Relaxed structures: Pnma BaI2(101) on Pc Ag2ZnSiO4(010)

1 cell of BaI2(101) on 2 of Ag2ZnSiO4(010), with [010] along [100]; the film is strained by +2.8% and −0.4% in the plane and −1.1% along its normal. The learned potential PET-MAD placed the film on the substrate, for up to three pairs of terminations. DFT then relaxed up to 6 Å on each side of the interface, with the rest of the substrate held and the rest of the film rigid, and the same atoms of each slab alone.

The interface (40 Ag, 12 Ba, 24 I, 80 O, 20 Si and 20 Zn atoms), relaxed in r2SCAN+rVV10:
196
Lattice="5.4185 0 0 -0.2337 13.8935 0 0 0 60.48" pbc="T T F"
O 2.254 6.5 7.125
O 2.137 13.447 7.125
O 1.981 3.814 7.477
O 1.865 10.761 7.477
Ag 0.22 0.048 7.588
Ag 2.627 1.662 7.624
Ag 0.103 6.994 7.588
Ag 2.51 8.609 7.624
Zn 0.157 3.638 7.852
O 4.333 5.029 7.858
Zn 0.04 10.585 7.852
O 4.216 11.976 7.858
Si 2.706 5.21 7.974
Si 2.589 12.157 7.974
O 4.94 2.003 8.58
O 4.824 8.95 8.58
O 2.274 5.394 9.568
O 2.158 12.341 9.568
Si -0.013 1.705 10.134
Si -0.13 8.652 10.134
O 1.584 1.45 10.241
O 1.467 8.396 10.241
Ag -0.053 5.235 10.295
Ag -0.17 12.182 10.295
O 4.604 0.392 10.671
Ag 2.695 3.416 10.665
Zn 2.59 6.918 10.72
O 4.487 7.338 10.671
Ag 2.578 10.363 10.665
Zn 2.474 13.865 10.72
O 5.011 3.042 10.998
O 4.894 9.989 10.998
O 2.245 6.499 12.61
O 2.128 13.446 12.61
Zn -0.03 3.457 12.858
O 1.874 3.853 12.932
Ag -0.05 6.924 12.904
Zn -0.147 10.403 12.858
O 1.758 10.8 12.932
Ag -0.167 13.871 12.904
Ag 2.66 1.725 13.404
O 4.268 4.944 13.387
Ag 2.543 8.672 13.404
O 4.151 11.891 13.387
Si 2.656 5.177 13.49
Si 2.539 12.124 13.49
O 4.977 1.953 14.015
O 4.86 8.9 14.015
O 2.209 5.426 15.044
O 2.092 12.373 15.044
Si 0.005 1.704 15.569
Si -0.112 8.651 15.569
O 1.617 1.471 15.672
Ag 5.311 5.198 15.655
O 1.5 8.418 15.672
Ag 5.194 12.145 15.655
O 4.642 0.38 16.127
O 4.525 7.327 16.127
Ag 2.718 3.451 16.155
Zn 2.621 6.93 16.201
Ag 2.601 10.398 16.155
Zn 2.504 13.877 16.201
O 5.013 3.026 16.449
O 4.896 9.972 16.449
O 2.245 6.499 18.069
O 2.128 13.446 18.069
Zn -0.03 3.457 18.317
Zn -0.147 10.403 18.317
O 1.874 3.853 18.391
Ag -0.05 6.924 18.363
O 1.758 10.8 18.391
Ag -0.167 13.871 18.363
O 4.268 4.944 18.846
O 4.151 11.891 18.846
Ag 2.66 1.725 18.863
Si 2.656 5.177 18.949
Ag 2.543 8.672 18.863
Si 2.539 12.124 18.949
O 4.977 1.953 19.474
O 4.86 8.9 19.474
O 2.209 5.426 20.503
O 2.092 12.373 20.503
Si 0.005 1.704 21.028
Si -0.112 8.651 21.028
O 1.617 1.471 21.131
Ag 5.311 5.198 21.114
O 1.5 8.418 21.131
Ag 5.194 12.145 21.114
O 4.642 0.38 21.586
Ag 2.718 3.451 21.614
O 4.525 7.327 21.586
Ag 2.601 10.398 21.614
Zn 2.621 6.93 21.66
Zn 2.504 13.877 21.66
O 5.013 3.026 21.908
O 4.896 9.972 21.908
O 2.245 6.499 23.528
O 2.128 13.446 23.528
Zn -0.03 3.457 23.776
O 1.874 3.853 23.85
Ag -0.05 6.924 23.822
Zn -0.147 10.403 23.776
O 1.758 10.8 23.85
Ag -0.167 13.871 23.822
Ag 2.66 1.725 24.322
O 4.268 4.944 24.305
Ag 2.543 8.672 24.322
O 4.151 11.891 24.305
Si 2.656 5.177 24.408
Si 2.539 12.124 24.408
O 4.977 1.953 24.933
O 4.86 8.9 24.933
O 2.209 5.426 25.962
O 2.092 12.373 25.962
Si 0.005 1.704 26.487
Si -0.112 8.651 26.487
O 1.617 1.471 26.59
Ag 5.311 5.198 26.574
O 1.5 8.418 26.59
Ag 5.194 12.145 26.574
O 4.642 0.38 27.045
O 4.525 7.327 27.045
Ag 2.718 3.451 27.073
Zn 2.621 6.93 27.119
Ag 2.601 10.398 27.073
Zn 2.504 13.877 27.119
O 5.013 3.026 27.368
O 4.896 9.972 27.368
O 2.145 6.443 28.96
O 2.155 13.473 28.992
Zn -0.138 10.441 29.224
O 1.761 10.832 29.245
Ag -0.145 13.875 29.245
Zn 5.347 3.509 29.254
O 1.841 3.831 29.385
Ag 5.282 7.006 29.372
Ag 2.564 8.649 29.518
Ag 2.651 1.753 29.679
O 4.229 4.973 29.755
O 4.163 11.927 29.784
Si 2.549 12.124 29.835
Si 2.624 5.176 29.889
O 4.974 1.943 30.378
O 4.729 9.07 30.453
O 2.064 12.332 31.388
O 2.208 5.479 31.454
O 1.576 8.546 31.711
Si 0.023 1.688 31.91
Si -0.045 8.675 31.909
O 1.644 1.491 32.054
Ag 5.178 11.953 32.108
Zn 2.816 0.04 32.279
Zn 2.777 7.134 32.257
O 4.691 7.252 32.329
O 4.714 0.3 32.499
Ag 2.7 10.409 32.636
Ag 2.697 3.667 32.73
Ag 5.332 5.07 32.688
O 4.987 2.842 32.954
O 5.045 9.849 33.023
I 2.353 8.119 34.794
I 2.199 12.55 34.818
Ba 5.1 1.148 35.039
I 2.381 3.025 35.457
Ba 5.059 9.906 35.617
I 5.072 5.808 35.705
Ba 2.346 5.788 37.768
I 4.95 12.598 38.149
I 5.13 2.643 38.28
I 2.291 9.444 38.423
Ba 2.449 0.766 39.378
I 5.039 6.678 39.791
I 2.385 3.925 40.797
Ba 4.974 9.838 41.208
I 2.245 12.005 41.736
I 5.123 1.237 42.352
I 2.295 7.891 42.703
Ba 5.096 4.822 42.797
Ba 2.425 0.104 44.552
I 4.984 10.93 44.648
I 2.394 3.689 45.001
I 5.038 6.812 45.612
Ba 2.311 8.979 46.14
I 5.135 0.997 46.553
I 2.247 12.138 47.559
Ba 5.07 4.157 47.969
I 2.347 6.261 48.649
I 4.942 9.44 48.997
I 2.405 1.984 49.285
Ba 4.944 12.96 49.662
Ba 2.169 8.616 51.339
I 5.142 4.876 51.56
I 2.226 12.028 51.636
Ba 2.434 2.86 52.441
I 5.15 0.902 53.045
I 4.878 8.67 53.366

The strained slab of Pnma BaI2(101) alone (12 Ba and 24 I atoms), relaxed in r2SCAN+rVV10:
36
Lattice="5.4185 0 0 -0.2337 13.8935 0 0 0 33.6" pbc="T T F"
I 2.567 10.355 7.114
I 2.326 3.976 7.528
Ba 5.026 1.969 8.001
I 5.069 6.846 8.854
I 2.314 0.026 9.013
Ba -0.161 10.239 9.161
Ba 2.347 5.837 10.824
I 5.094 2.938 11.16
I 2.394 9.386 11.488
I 4.936 12.553 11.86
Ba 2.449 0.778 12.524
I 5.04 6.689 12.937
I 2.385 3.937 13.943
Ba 4.974 9.849 14.354
I 2.246 12.016 14.882
I 5.124 1.248 15.498
I 2.296 7.902 15.848
Ba 5.096 4.834 15.943
Ba 2.426 0.116 17.698
I 4.985 10.942 17.793
I 2.395 3.7 18.146
I 5.039 6.824 18.758
Ba 2.311 8.991 19.285
I 5.135 1.008 19.699
I 2.247 12.149 20.704
Ba 5.07 4.169 21.115
I 2.348 6.272 21.794
I 4.943 9.452 22.142
I 2.406 1.996 22.431
Ba 4.944 12.972 22.808
Ba 2.169 8.628 24.484
I 5.143 4.887 24.705
I 2.227 12.04 24.782
Ba 2.434 2.871 25.586
I 5.15 0.913 26.191
I 4.878 8.681 26.511

The interface (40 Ag, 12 Ba, 24 I, 80 O, 20 Si and 20 Zn atoms), relaxed in r2SCAN+rVV10:
196
Lattice="5.4185 0 0 -0.2337 13.8935 0 0 0 61.44" pbc="T T F"
O 2.254 6.5 6.911
O 2.137 13.447 6.911
O 1.981 3.814 7.263
O 1.865 10.761 7.263
Ag 0.22 0.048 7.374
Ag 2.627 1.662 7.41
Ag 0.103 6.994 7.374
Ag 2.51 8.609 7.41
Zn 0.157 3.638 7.638
O 4.333 5.029 7.644
Zn 0.04 10.585 7.638
O 4.216 11.976 7.644
Si 2.706 5.21 7.76
Si 2.589 12.157 7.76
O 4.94 2.003 8.365
O 4.824 8.95 8.365
O 2.274 5.394 9.354
O 2.158 12.341 9.354
Si -0.013 1.705 9.919
Si -0.13 8.652 9.919
O 1.584 1.45 10.027
O 1.467 8.396 10.027
Ag -0.053 5.235 10.08
Ag -0.17 12.182 10.08
O 4.604 0.392 10.457
Ag 2.695 3.416 10.451
Zn 2.59 6.918 10.506
O 4.487 7.338 10.457
Ag 2.578 10.363 10.451
Zn 2.474 13.865 10.506
O 5.011 3.042 10.784
O 4.894 9.989 10.784
O 2.245 6.499 12.395
O 2.128 13.446 12.395
Zn -0.03 3.457 12.644
Zn -0.147 10.403 12.644
O 1.874 3.853 12.717
Ag -0.05 6.924 12.69
O 1.758 10.8 12.717
Ag -0.167 13.871 12.69
Ag 2.66 1.725 13.189
O 4.268 4.944 13.173
Ag 2.543 8.672 13.189
O 4.151 11.891 13.173
Si 2.656 5.177 13.276
Si 2.539 12.124 13.276
O 4.977 1.953 13.801
O 4.86 8.9 13.801
O 2.209 5.426 14.83
O 2.092 12.373 14.83
Si 0.005 1.704 15.355
Ag 5.311 5.198 15.441
Si -0.112 8.651 15.355
Ag 5.194 12.145 15.441
O 1.617 1.471 15.458
O 1.5 8.418 15.458
O 4.642 0.38 15.913
Ag 2.718 3.451 15.941
O 4.525 7.327 15.913
Ag 2.601 10.398 15.941
Zn 2.621 6.93 15.987
Zn 2.504 13.877 15.987
O 5.013 3.026 16.235
O 4.896 9.972 16.235
O 2.245 6.499 17.854
O 2.128 13.446 17.854
Zn -0.03 3.457 18.103
Ag -0.05 6.924 18.149
Zn -0.147 10.403 18.103
Ag -0.167 13.871 18.149
O 1.874 3.853 18.177
O 1.758 10.8 18.177
Ag 2.66 1.725 18.648
O 4.268 4.944 18.632
Ag 2.543 8.672 18.648
O 4.151 11.891 18.632
Si 2.656 5.177 18.735
Si 2.539 12.124 18.735
O 4.977 1.953 19.26
O 4.86 8.9 19.26
O 2.209 5.426 20.289
O 2.092 12.373 20.289
Si 0.005 1.704 20.814
Si -0.112 8.651 20.814
O 1.617 1.471 20.917
Ag 5.311 5.198 20.9
O 1.5 8.418 20.917
Ag 5.194 12.145 20.9
O 4.642 0.38 21.372
Ag 2.718 3.451 21.4
Zn 2.621 6.93 21.446
O 4.525 7.327 21.372
Ag 2.601 10.398 21.4
Zn 2.504 13.877 21.446
O 5.013 3.026 21.694
O 4.896 9.972 21.694
O 2.245 6.499 23.314
O 2.128 13.446 23.314
Zn -0.03 3.457 23.562
O 1.874 3.853 23.636
Ag -0.05 6.924 23.608
Zn -0.147 10.403 23.562
O 1.758 10.8 23.636
Ag -0.167 13.871 23.608
Ag 2.66 1.725 24.108
O 4.268 4.944 24.091
Ag 2.543 8.672 24.108
O 4.151 11.891 24.091
Si 2.656 5.177 24.194
Si 2.539 12.124 24.194
O 4.977 1.953 24.719
O 4.86 8.9 24.719
O 2.209 5.426 25.748
O 2.092 12.373 25.748
Si 0.005 1.704 26.273
Si -0.112 8.651 26.273
O 1.617 1.471 26.376
Ag 5.311 5.198 26.359
O 1.5 8.418 26.376
Ag 5.194 12.145 26.359
O 4.642 0.38 26.831
O 4.525 7.327 26.831
Ag 2.718 3.451 26.859
Zn 2.621 6.93 26.905
Ag 2.601 10.398 26.859
Zn 2.504 13.877 26.905
O 5.013 3.026 27.153
O 4.896 9.972 27.153
O 2.139 13.369 28.742
O 2.216 6.517 28.765
Zn 5.312 3.428 29.05
Zn -0.16 10.403 29.029
O 1.796 3.869 29.078
Ag -0.105 6.887 29.09
O 1.762 10.722 29.125
Ag -0.154 13.789 29.063
Ag 2.57 1.721 29.49
O 4.206 4.935 29.544
Ag 2.541 8.637 29.503
Si 2.6 5.169 29.636
O 4.132 11.83 29.655
Si 2.521 12.072 29.665
O 4.872 1.859 30.085
O 4.892 8.902 30.243
O 2.125 5.466 31.172
O 1.985 12.383 31.178
Si 5.249 1.716 31.695
O 1.474 1.623 31.799
Si 5.266 8.681 31.803
Zn 2.673 0.182 32.027
Ag 5.301 5.019 31.968
Zn 2.64 7.021 32.093
O 1.46 8.512 32.09
Ag 5.08 12.031 32.061
O 4.56 0.317 32.214
O 4.534 7.289 32.353
O 4.698 2.991 32.508
Ag 2.535 10.598 32.581
Ag 2.484 3.513 32.719
O 4.744 9.834 32.837
I 1.733 12.961 34.441
I 2.178 5.631 34.663
Ba 4.933 8.013 34.852
I 4.86 2.591 36.015
I 2.235 9.641 36.303
Ba 4.462 13.124 36.52
Ba 2.168 3.742 37.972
I 4.864 6.605 38.143
I 2.108 0.123 38.667
I 4.779 10.841 39.13
Ba 2.074 8.693 39.694
I 4.902 2.782 40.107
I 2.138 5.534 41.113
Ba 4.733 13.515 41.524
I 2.043 11.348 42.052
I 4.818 8.223 42.668
I 2.228 1.569 43.019
Ba 4.845 4.637 43.113
Ba 2.097 9.355 44.868
I 4.723 12.423 44.964
I 2.128 5.771 45.317
I 4.903 2.647 45.928
Ba 2.212 0.48 46.456
I 4.806 8.462 46.869
I 2.042 11.215 47.875
Ba 4.872 5.302 48.285
I 2.178 3.149 48.758
I 4.978 0.04 49.586
I 2.145 7.29 49.768
Ba 4.752 10.294 50.083
Ba 2.273 1.193 51.576
I 4.855 4.044 51.59
I 2.048 11.577 52.029
Ba 2.137 5.922 52.922
I 4.837 8.123 53.096
I 2.097 2.871 54.501

The strained slab of Pnma BaI2(101) alone (12 Ba and 24 I atoms), relaxed in r2SCAN+rVV10:
36
Lattice="5.4185 0 0 -0.2337 13.8935 0 0 0 34.56" pbc="T T F"
I 4.81 11.122 6.789
I 2.103 5.884 8.199
Ba 4.804 8.077 8.334
I 4.888 2.395 9.25
I 2.085 9.95 9.694
Ba 4.659 12.807 9.698
Ba 2.184 3.696 11.187
I 4.803 6.681 11.506
I 2.193 0.05 11.71
I 4.765 10.833 12.509
Ba 2.071 8.684 12.981
I 4.899 2.773 13.394
I 2.135 5.525 14.4
Ba 4.731 13.506 14.81
I 2.041 11.339 15.338
I 4.815 8.214 15.955
I 2.225 1.56 16.305
Ba 4.843 4.628 16.4
Ba 2.094 9.346 18.155
I 4.72 12.414 18.25
I 2.125 5.762 18.603
I 4.9 2.638 19.214
Ba 2.209 0.471 19.742
I 4.803 8.453 20.155
I 2.039 11.206 21.161
Ba 4.869 5.293 21.572
I 2.176 3.14 22.045
I 4.975 0.031 22.872
I 2.142 7.281 23.054
Ba 4.749 10.285 23.369
Ba 2.271 1.184 24.862
I 4.852 4.035 24.876
I 2.045 11.568 25.316
Ba 2.135 5.913 26.209
I 4.834 8.114 26.382
I 2.094 2.862 27.787
